Relaxed structures: Pm-3n Mo3Ge(100) on Fm-3m TiC(100)

2 cells of Mo3Ge(100) on 5 of TiC(100), with [01-1] along [01-3]; the film is strained by −1.9% and −1.9% in the plane and +1.2% along its normal. The learned potential PET-MAD placed the film on the substrate, for up to three pairs of terminations. DFT then relaxed up to 6 Å on each side of the interface, with the rest of the substrate held and the rest of the film rigid, and the same atoms of each slab alone.

The interface (30 C, 10 Ge, 30 Mo and 30 Ti atoms), relaxed in r2SCAN+rVV10:
100
Lattice="3.0589 6.1178 0 -6.1178 3.0589 0 0 0 38.4" pbc="T T F"
C -0.001 0 7.291
C -3.06 3.059 7.291
C -0.001 3.059 7.291
C -3.06 6.118 7.291
C -0.001 6.118 7.291
Ti -1.531 1.53 7.391
Ti -4.59 4.589 7.391
Ti -1.531 4.589 7.391
Ti 1.528 4.589 7.391
Ti -1.531 7.648 7.391
Ti -0.001 0.002 9.481
C -1.531 1.529 9.464
Ti -3.06 3.061 9.481
Ti -0.001 3.061 9.481
C -4.59 4.588 9.464
C -1.531 4.588 9.464
C 1.528 4.588 9.464
Ti -3.06 6.12 9.481
Ti -0.001 6.12 9.481
C -1.531 7.647 9.464
Ti -1.531 1.532 11.625
C -3.059 3.058 11.617
C 0 3.058 11.617
Ti -4.589 4.591 11.625
Ti -1.531 4.591 11.625
Ti 1.528 4.591 11.625
C -3.059 6.117 11.617
C 0 6.117 11.617
C 3.059 6.117 11.617
Ti -1.53 7.65 11.625
C -1.53 1.53 13.786
Ti -6.115 3.057 13.763
Ti -3.062 3.062 13.763
Ti 0.004 3.062 13.769
C -4.587 4.594 13.792
C -1.531 4.592 13.791
C 1.53 4.587 13.791
Ti -3.059 6.119 13.775
Ti -0.004 6.116 13.769
C -1.532 7.644 13.792
Ti -1.53 1.53 15.884
C -6.107 3.062 15.92
C -3.071 3.058 15.92
Ti -4.575 4.6 15.91
Ti -1.529 4.598 15.909
Ti 1.529 4.58 15.909
Ti -1.543 7.637 15.91
C 0.007 3.069 15.968
C -3.059 6.118 15.994
C -0.008 6.109 15.968
Ti 0.012 0.059 17.937
Ti -3.071 3.002 17.937
Ti -0.007 3.034 18.049
Ti 0.008 6.144 18.049
C -1.529 1.53 18.053
C 1.559 4.628 18.15
Ti -3.059 6.118 18.112
C -1.559 4.55 18.15
C -4.627 4.593 18.235
C -1.491 7.644 18.235
Mo -1.869 4.082 20.084
Mo 1.869 5.095 20.083
Mo -4.769 4.285 20.317
Mo -1.347 7.951 20.316
Ge -1.528 1.53 21.097
Ge -3.058 6.118 21.23
Mo 0.399 3.351 21.438
Mo -0.396 5.827 21.437
Mo -2.311 3.806 22.555
Mo 2.314 5.372 22.555
Ge -4.587 3.06 23.614
Mo -0.398 1.9 23.738
Mo 0.402 7.278 23.738
Ge 0.002 4.589 23.786
Mo -4.193 5.741 23.768
Mo -1.921 6.496 23.769
Mo -2.307 3.823 25.013
Mo 2.311 5.354 25.012
Ge -1.527 1.528 26.239
Mo 0.385 3.442 26.239
Mo -4.97 4.208 26.238
Mo -0.382 5.738 26.238
Ge -3.057 6.117 26.239
Mo -1.145 8.03 26.239
Mo -2.29 3.823 27.515
Mo 2.298 5.353 27.515
Ge -4.583 3.058 28.641
Ge 0.005 4.588 28.641
Mo -0.386 1.908 28.687
Mo -4.202 5.734 28.689
Mo -1.915 6.497 28.687
Mo 0.387 7.264 28.689
Mo -2.291 3.825 30.114
Mo 2.298 5.355 30.114
Mo 0.391 3.432 30.964
Mo -4.969 4.211 30.962
Mo -0.381 5.741 30.962
Mo -1.138 8.02 30.964
Ge -1.526 1.531 31.174
Ge -3.055 6.119 31.174

The strained slab of Pm-3n Mo3Ge(100) alone (10 Ge and 30 Mo atoms), relaxed in r2SCAN+rVV10:
40
Lattice="3.0589 6.1178 0 -6.1178 3.0589 0 0 0 24" pbc="T T F"
Mo -2.386 3.817 6.46
Mo 2.418 5.416 6.455
Ge -1.529 1.541 7.35
Ge -3.059 6.131 7.362
Mo -4.945 4.153 7.513
Mo -0.362 5.69 7.511
Mo 0.387 3.437 7.74
Mo -1.134 8.021 7.749
Mo -2.291 3.836 8.805
Mo 2.3 5.367 8.802
Mo -0.406 1.904 10.024
Mo -4.167 5.748 10.027
Mo -1.932 6.492 10.034
Mo 0.421 7.276 10.033
Ge -4.588 3.082 10.105
Ge 0.002 4.612 10.093
Mo -2.28 3.822 11.341
Mo 2.299 5.348 11.34
Ge -1.52 1.528 12.557
Mo 0.392 3.441 12.557
Mo -4.963 4.207 12.556
Mo -0.375 5.737 12.556
Ge -3.05 6.116 12.557
Mo -1.137 8.029 12.557
Mo -2.283 3.822 13.833
Mo 2.305 5.351 13.833
Mo -0.379 1.907 15.005
Ge -4.577 3.057 14.959
Ge 0.012 4.587 14.959
Mo -4.195 5.734 15.007
Mo -1.908 6.496 15.005
Mo 0.394 7.263 15.007
Mo -2.284 3.824 16.432
Mo 2.305 5.354 16.432
Mo 0.398 3.431 17.282
Mo -4.962 4.21 17.28
Mo -0.374 5.74 17.28
Mo -1.131 8.019 17.282
Ge -1.519 1.53 17.492
Ge -3.049 6.118 17.492

The interface (30 C, 10 Ge, 30 Mo and 30 Ti atoms), relaxed in r2SCAN+rVV10:
100
Lattice="3.0589 6.1178 0 -6.1178 3.0589 0 0 0 38.4" pbc="T T F"
C -0.001 0 7.228
C -3.06 3.059 7.228
C -0.001 3.059 7.228
C -3.06 6.118 7.228
C -0.001 6.118 7.228
Ti -1.531 1.53 7.328
Ti -4.59 4.589 7.328
Ti -1.531 4.589 7.328
Ti 1.528 4.589 7.328
Ti -1.531 7.648 7.328
Ti -0.001 0.002 9.418
C -1.531 1.529 9.401
Ti -3.06 3.061 9.418
Ti -0.001 3.061 9.418
C -4.59 4.588 9.401
C -1.531 4.588 9.401
C 1.528 4.588 9.401
Ti -3.06 6.12 9.418
Ti -0.001 6.12 9.418
C -1.531 7.647 9.401
Ti -1.531 1.532 11.562
C -3.059 3.058 11.554
C 0 3.058 11.554
Ti -4.589 4.591 11.562
Ti -1.531 4.591 11.562
Ti 1.528 4.591 11.562
C -3.059 6.117 11.554
C 0 6.117 11.554
C 3.059 6.117 11.554
Ti -1.53 7.65 11.562
C -1.535 1.528 13.726
Ti -6.114 3.062 13.707
Ti -3.065 3.053 13.715
Ti -0.007 3.054 13.689
C -4.596 4.589 13.734
C -1.534 4.596 13.722
C 1.536 4.59 13.74
Ti -3.05 6.123 13.699
Ti -0.006 6.132 13.708
C -1.524 7.65 13.729
C 0.001 3.071 15.835
Ti -4.599 4.598 15.843
Ti -1.528 4.602 15.829
Ti 1.545 4.591 15.8
Ti -1.543 1.512 15.863
C -3.071 3.071 15.892
C -3.067 6.133 15.898
C 0.02 6.112 15.903
C 3.049 6.108 15.927
Ti -1.533 7.656 15.897
Ti -0.055 3.071 17.837
Ti -3.078 3.117 17.95
Ti -6.1 3.069 18.039
C -1.527 4.607 18.003
Ti -3.059 6.093 17.968
Ti 0.05 6.092 17.991
C -1.523 1.559 18.089
C -4.628 4.637 18.124
C -1.46 7.646 18.103
C 1.519 4.481 18.448
Ge -1.364 4.741 20.049
Mo -1.628 1.938 20.17
Mo 0.819 2.77 20.213
Mo -1.004 7.555 20.176
Ge -5.849 3.286 20.602
Mo -3.23 6.82 20.6
Mo 0.89 5.543 21.245
Mo -3.471 3.992 21.33
Mo -0.92 3.65 22.647
Ge -2.834 1.704 22.701
Mo -0.164 1.356 22.84
Mo -1.668 5.905 22.755
Ge -4.393 6.286 22.822
Mo -2.448 8.215 22.852
Mo -3.574 4.001 23.919
Mo 0.991 5.546 23.91
Mo -1.677 2.098 25.234
Mo 0.615 2.864 25.233
Ge -5.882 3.246 25.235
Ge -1.293 4.776 25.235
Mo -3.207 6.686 25.234
Mo -0.915 7.452 25.233
Mo -3.589 4.011 26.452
Mo 1 5.541 26.452
Mo -0.142 1.319 27.744
Ge -2.822 1.718 27.665
Mo -0.918 3.648 27.744
Mo -1.671 5.907 27.744
Ge -4.352 6.306 27.665
Mo -2.447 8.236 27.744
Mo -3.589 4.012 28.935
Mo 0.999 5.541 28.935
Mo -1.683 2.103 30.079
Mo 0.612 2.866 30.081
Mo -3.212 6.691 30.079
Mo -0.918 7.454 30.081
Ge -5.889 3.253 30.54
Ge -1.301 4.782 30.54
Mo -3.594 3.995 31.267
Mo 0.995 5.524 31.267

The strained slab of Pm-3n Mo3Ge(100) alone (10 Ge and 30 Mo atoms), relaxed in r2SCAN+rVV10:
40
Lattice="3.0589 6.1178 0 -6.1178 3.0589 0 0 0 24" pbc="T T F"
Ge -5.888 3.261 6.379
Ge -1.299 4.79 6.379
Mo -1.663 2.119 6.666
Mo 0.598 2.874 6.668
Mo -3.192 6.707 6.666
Mo -0.932 7.463 6.668
Mo -3.593 4.026 7.538
Mo 0.996 5.555 7.538
Mo -0.143 1.326 8.976
Ge -2.827 1.732 9.023
Mo -0.924 3.668 8.975
Mo -1.672 5.914 8.976
Ge -4.356 6.32 9.023
Mo -2.453 8.257 8.975
Mo -3.591 4.026 10.153
Mo 0.997 5.555 10.153
Mo -1.68 2.113 11.453
Mo 0.612 2.879 11.453
Ge -5.885 3.262 11.454
Ge -1.296 4.791 11.454
Mo -3.209 6.702 11.453
Mo -0.917 7.467 11.453
Mo -3.592 4.027 12.672
Mo 0.997 5.556 12.672
Ge -2.825 1.733 13.885
Ge -4.355 6.322 13.885
Mo -0.145 1.334 13.964
Mo -0.92 3.663 13.963
Mo -1.674 5.923 13.964
Mo -2.45 8.252 13.963
Mo -3.592 4.027 15.154
Mo 0.996 5.556 15.154
Mo -1.686 2.118 16.298
Mo 0.609 2.881 16.3
Mo -3.215 6.706 16.298
Mo -0.92 7.469 16.3
Ge -5.892 3.268 16.76
Ge -1.303 4.798 16.76
Mo -3.596 4.01 17.487
Mo 0.992 5.539 17.487
